Relaxed surfaces of SrPdCu (Pnma)

Miller indices refer to the conventional cell with roughly a = 7.3 Å, b = 4.5 Å, c = 7.8 Å. A slab's termination, or an adsorbate's site, needn't be the most stable one. Unless it was free, the lattice is the bulk crystal's, which may come from another functional.

A (101) slab with H added as an adsorbate (16 Cu, 1 H, 16 Pd and 16 Sr atoms), relaxed in r2SCAN with the first 24 atoms held:
49
Lattice="8.952 0 0 0 10.6545 0 0 0 23.9281" pbc="T T F"
Sr 3.357 1.801 6.362
Sr 7.833 1.801 6.362
Sr 1.119 7.185 6.402
Sr 5.595 7.185 6.402
Cu 3.357 4.992 6.964
Cu 7.833 4.992 6.964
Pd 1.119 10.355 7.031
Pd 5.595 10.355 7.031
Pd 1.119 3.971 7.46
Pd 5.595 3.971 7.46
Cu 3.357 9.313 7.497
Cu 7.833 9.313 7.497
Cu 1.119 1.687 8.588
Cu 5.595 1.687 8.588
Pd 3.357 6.979 8.56
Pd 7.833 6.979 8.56
Pd 3.357 0.624 9.43
Pd 7.833 0.624 9.43
Cu 1.119 5.9 9.405
Cu 5.595 5.9 9.405
Sr 3.357 3.801 9.69
Sr 7.833 3.801 9.69
Sr 1.119 9.144 9.714
Sr 5.595 9.144 9.714
Sr 1.109 1.62 11.73
Sr 7.833 6.939 11.719
Sr 3.344 6.954 11.7
Sr 5.596 1.639 11.752
Pd 1.111 4.783 11.978
Cu 3.337 10.188 12.045
Cu 7.839 10.189 12.045
Pd 5.539 4.826 12.268
Cu 3.323 3.639 12.816
Cu 7.84 3.704 12.833
Pd 1.114 9.041 12.878
Pd 5.594 9.14 12.856
Pd 3.363 1.406 13.995
Pd 7.848 1.436 13.979
Cu 1.167 6.694 14.028
Cu 5.664 6.87 13.952
Pd 3.528 5.637 14.315
Cu 1.125 0.398 14.439
Pd 7.814 5.682 14.363
Cu 5.613 0.421 14.472
Sr 3.365 8.867 15.022
Sr 7.858 8.895 15.046
Sr 5.644 3.534 15.148
Sr 1.137 3.626 15.056
H 2.319 6.27 15.321

A (101) slab with H added as an adsorbate (16 Cu, 1 H, 16 Pd and 16 Sr atoms), relaxed in r2SCAN with the first 24 atoms held:
49
Lattice="8.952 0 0 0 10.6545 0 0 0 23.9281" pbc="T T F"
Sr 3.357 1.801 6.362
Sr 7.833 1.801 6.362
Sr 1.119 7.185 6.402
Sr 5.595 7.185 6.402
Cu 3.357 4.992 6.964
Cu 7.833 4.992 6.964
Pd 1.119 10.355 7.031
Pd 5.595 10.355 7.031
Pd 1.119 3.971 7.46
Pd 5.595 3.971 7.46
Cu 3.357 9.313 7.497
Cu 7.833 9.313 7.497
Cu 1.119 1.687 8.588
Cu 5.595 1.687 8.588
Pd 3.357 6.979 8.56
Pd 7.833 6.979 8.56
Pd 3.357 0.624 9.43
Pd 7.833 0.624 9.43
Cu 1.119 5.9 9.405
Cu 5.595 5.9 9.405
Sr 3.357 3.801 9.69
Sr 7.833 3.801 9.69
Sr 1.119 9.144 9.714
Sr 5.595 9.144 9.714
Sr 1.118 1.627 11.739
Sr 3.343 6.956 11.704
Sr 7.846 6.955 11.705
Sr 5.594 1.617 11.756
Pd 5.594 4.81 12.019
Cu 3.337 10.179 12.044
Cu 7.852 10.179 12.044
Pd 1.118 4.807 12.061
Cu 3.361 3.721 12.835
Cu 7.828 3.721 12.834
Pd 5.594 9.115 12.8
Pd 1.119 9.085 12.897
Pd 3.368 1.429 13.937
Pd 7.82 1.429 13.936
Cu 5.593 6.768 13.887
Cu 1.118 6.774 13.967
Pd 3.359 5.709 14.349
Pd 7.828 5.71 14.347
Cu 1.118 0.422 14.446
Cu 5.594 0.364 14.684
Sr 1.117 3.613 15.077
Sr 5.595 3.622 15.072
Sr 3.44 8.903 15.072
Sr 7.749 8.904 15.072
H 5.594 10.005 15.942

A (101) slab with S added as an adsorbate (16 Cu, 16 Pd, 1 S and 16 Sr atoms), relaxed in r2SCAN with the first 24 atoms held:
49
Lattice="8.952 0 0 0 10.6545 0 0 0 23.9281" pbc="T T F"
Sr 3.357 1.801 6.362
Sr 7.833 1.801 6.362
Sr 1.119 7.185 6.402
Sr 5.595 7.185 6.402
Cu 3.357 4.992 6.964
Cu 7.833 4.992 6.964
Pd 1.119 10.355 7.031
Pd 5.595 10.355 7.031
Pd 1.119 3.971 7.46
Pd 5.595 3.971 7.46
Cu 3.357 9.313 7.497
Cu 7.833 9.313 7.497
Cu 1.119 1.687 8.588
Cu 5.595 1.687 8.588
Pd 3.357 6.979 8.56
Pd 7.833 6.979 8.56
Pd 3.357 0.624 9.43
Pd 7.833 0.624 9.43
Cu 1.119 5.9 9.405
Cu 5.595 5.9 9.405
Sr 3.357 3.801 9.69
Sr 7.833 3.801 9.69
Sr 1.119 9.144 9.714
Sr 5.595 9.144 9.714
Sr 1.122 1.621 11.727
Sr 3.358 6.924 11.724
Sr 7.801 6.963 11.665
Sr 5.569 1.639 11.765
Pd 1.058 4.799 12.015
Cu 7.835 10.191 12.021
Cu 3.337 10.175 12.088
Pd 5.579 4.808 12.366
Cu 7.85 3.594 12.829
Cu 3.296 3.691 12.82
Pd 1.108 9.038 12.823
Pd 5.607 9.174 12.866
Cu 5.688 6.928 13.934
Pd 3.372 1.444 14
Pd 7.847 1.357 13.995
Cu 1.14 6.69 13.955
Pd 7.762 5.62 14.232
Cu 1.157 0.381 14.393
Pd 3.638 5.614 14.387
Cu 5.598 0.407 14.511
Sr 1.129 3.639 15.134
Sr 7.94 8.832 15.053
Sr 3.348 8.861 15.112
Sr 5.642 3.489 15.192
S 2.036 6.356 15.997

A (101) slab with S added as an adsorbate (16 Cu, 16 Pd, 1 S and 16 Sr atoms), relaxed in r2SCAN with the first 24 atoms held:
49
Lattice="8.952 0 0 0 10.6545 0 0 0 23.9281" pbc="T T F"
Sr 3.357 1.801 6.362
Sr 7.833 1.801 6.362
Sr 1.119 7.185 6.402
Sr 5.595 7.185 6.402
Cu 3.357 4.992 6.964
Cu 7.833 4.992 6.964
Pd 1.119 10.355 7.031
Pd 5.595 10.355 7.031
Pd 1.119 3.971 7.46
Pd 5.595 3.971 7.46
Cu 3.357 9.313 7.497
Cu 7.833 9.313 7.497
Cu 1.119 1.687 8.588
Cu 5.595 1.687 8.588
Pd 3.357 6.979 8.56
Pd 7.833 6.979 8.56
Pd 3.357 0.624 9.43
Pd 7.833 0.624 9.43
Cu 1.119 5.9 9.405
Cu 5.595 5.9 9.405
Sr 3.357 3.801 9.69
Sr 7.833 3.801 9.69
Sr 1.119 9.144 9.714
Sr 5.595 9.144 9.714
Sr 1.118 1.65 11.731
Sr 5.594 1.672 11.741
Sr 3.428 6.945 11.697
Sr 7.76 6.944 11.699
Pd 1.118 4.816 11.874
Pd 5.589 4.804 12.117
Cu 3.418 10.207 12.074
Cu 7.77 10.207 12.073
Pd 1.118 9.192 12.749
Cu 3.321 3.819 12.895
Cu 7.864 3.825 12.898
Pd 5.596 9.025 12.918
Cu 1.122 6.813 13.6
Pd 3.367 1.482 13.964
Pd 7.825 1.484 13.961
Cu 5.604 6.688 13.98
Cu 5.598 0.393 14.399
Cu 1.12 0.462 14.417
Pd 3.306 5.79 14.549
Pd 7.899 5.792 14.558
Sr 1.118 3.597 15.123
Sr 5.597 3.59 15.094
Sr 3.242 8.869 15.064
Sr 7.956 8.865 15.064
S 1.147 6.528 15.823

A (101) slab with S added as an adsorbate (16 Cu, 16 Pd, 1 S and 16 Sr atoms), relaxed in r2SCAN with the first 24 atoms held:
49
Lattice="8.952 0 0 0 10.6545 0 0 0 23.9281" pbc="T T F"
Sr 3.357 1.801 6.362
Sr 7.833 1.801 6.362
Sr 1.119 7.185 6.402
Sr 5.595 7.185 6.402
Cu 3.357 4.992 6.964
Cu 7.833 4.992 6.964
Pd 1.119 10.355 7.031
Pd 5.595 10.355 7.031
Pd 1.119 3.971 7.46
Pd 5.595 3.971 7.46
Cu 3.357 9.313 7.497
Cu 7.833 9.313 7.497
Cu 1.119 1.687 8.588
Cu 5.595 1.687 8.588
Pd 3.357 6.979 8.56
Pd 7.833 6.979 8.56
Pd 3.357 0.624 9.43
Pd 7.833 0.624 9.43
Cu 1.119 5.9 9.405
Cu 5.595 5.9 9.405
Sr 3.357 3.801 9.69
Sr 7.833 3.801 9.69
Sr 1.119 9.144 9.714
Sr 5.595 9.144 9.714
Sr 1.119 1.683 11.619
Sr 5.595 1.6 11.724
Sr 3.408 6.921 11.765
Sr 7.782 6.921 11.765
Pd 1.119 4.822 11.957
Pd 5.595 4.785 12.082
Cu 3.283 10.131 12.188
Cu 7.907 10.131 12.188
Pd 1.119 8.791 12.765
Cu 3.315 3.767 12.866
Cu 7.875 3.767 12.866
Pd 5.595 9.061 12.913
Pd 3.402 1.467 13.843
Pd 7.788 1.467 13.843
Cu 1.119 6.553 14.001
Cu 5.595 6.782 14.046
Cu 1.119 0.2 14.099
Cu 5.595 0.381 14.438
Pd 3.392 5.679 14.461
Pd 7.798 5.679 14.461
Sr 5.595 3.584 15.089
Sr 1.119 3.212 15.2
Sr 3.236 8.944 15.233
Sr 7.954 8.944 15.233
S 1.119 0.148 16.295

A (101) slab (16 Cu, 16 Pd and 16 Sr atoms), relaxed in r2SCAN with the first 24 atoms held:
48
Lattice="8.952 0 0 0 10.6545 0 0 0 23.9281" pbc="T T F"
Sr 3.357 1.801 6.362
Sr 7.833 1.801 6.362
Sr 1.119 7.185 6.402
Sr 5.595 7.185 6.402
Cu 3.357 4.992 6.964
Cu 7.833 4.992 6.964
Pd 1.119 10.355 7.031
Pd 5.595 10.355 7.031
Pd 1.119 3.971 7.46
Pd 5.595 3.971 7.46
Cu 3.357 9.313 7.497
Cu 7.833 9.313 7.497
Cu 1.119 1.687 8.588
Cu 5.595 1.687 8.588
Pd 3.357 6.979 8.56
Pd 7.833 6.979 8.56
Pd 3.357 0.624 9.43
Pd 7.833 0.624 9.43
Cu 1.119 5.9 9.405
Cu 5.595 5.9 9.405
Sr 3.357 3.801 9.69
Sr 7.833 3.801 9.69
Sr 1.119 9.144 9.714
Sr 5.595 9.144 9.714
Sr 1.119 1.632 11.736
Sr 5.595 1.631 11.738
Sr 3.358 6.953 11.703
Sr 7.833 6.954 11.703
Pd 1.119 4.815 12.061
Pd 5.596 4.815 12.066
Cu 3.357 10.187 12.055
Cu 7.834 10.188 12.056
Cu 3.357 3.709 12.837
Cu 7.833 3.708 12.837
Pd 1.12 9.09 12.873
Pd 5.595 9.091 12.875
Pd 3.358 1.443 13.979
Pd 7.833 1.442 13.98
Cu 1.119 6.769 13.952
Cu 5.596 6.77 13.954
Pd 7.834 5.699 14.349
Cu 1.12 0.421 14.446
Cu 5.596 0.422 14.45
Pd 3.358 5.701 14.351
Sr 3.358 8.883 15.038
Sr 7.833 8.883 15.037
Sr 1.12 3.608 15.087
Sr 5.595 3.611 15.088
